Relaxed crystal structures

KAu2As (P4/nmm), relaxed in r2SCAN:
{"group": "P4/nmm", "origin": 2, "cell": {"a": 6.039, "c": 5.79}, "sites": [["K", "2b", 0.75, 0.25, 0.5], ["Au", "4d", 0, 0, 0], ["As", "2c", 0.25, 0.25, 0.2347]]}

KAg2As (P4/nmm), relaxed in r2SCAN:
{"group": "P4/nmm", "origin": 2, "cell": {"a": 5.901, "c": 6.248}, "sites": [["K", "2b", 0.75, 0.25, 0.5], ["Ag", "4d", 0, 0, 0], ["As", "2c", 0.25, 0.25, 0.238]]}

KCu2As (P4/nmm), relaxed in r2SCAN:
{"group": "P4/nmm", "origin": 2, "cell": {"a": 5.416, "c": 6.385}, "sites": [["K", "2b", 0.75, 0.25, 0.5], ["Cu", "4d", 0, 0, 0], ["As", "2c", 0.25, 0.25, 0.2096]]}

KAg2As (Pmmn), relaxed in r2SCAN:
{"group": "Pmmn", "origin": 2, "cell": {"a": 4.717, "b": 6.665, "c": 6.513}, "sites": [["K", "2b", 0.25, 0.75, 0.4023], ["Ag", "4e", 0.25, 0.543, 0.9107], ["As", "2a", 0.25, 0.25, 0.2025]]}

KAg2As (I4/mmm), relaxed in r2SCAN:
{"group": "I4/mmm", "cell": {"a": 5.876, "c": 13.276}, "sites": [["K", "4c", 0, 0.5, 0], ["Ag", "8f", 0.25, 0.25, 0.25], ["As", "4e", 0, 0, 0.138]]}
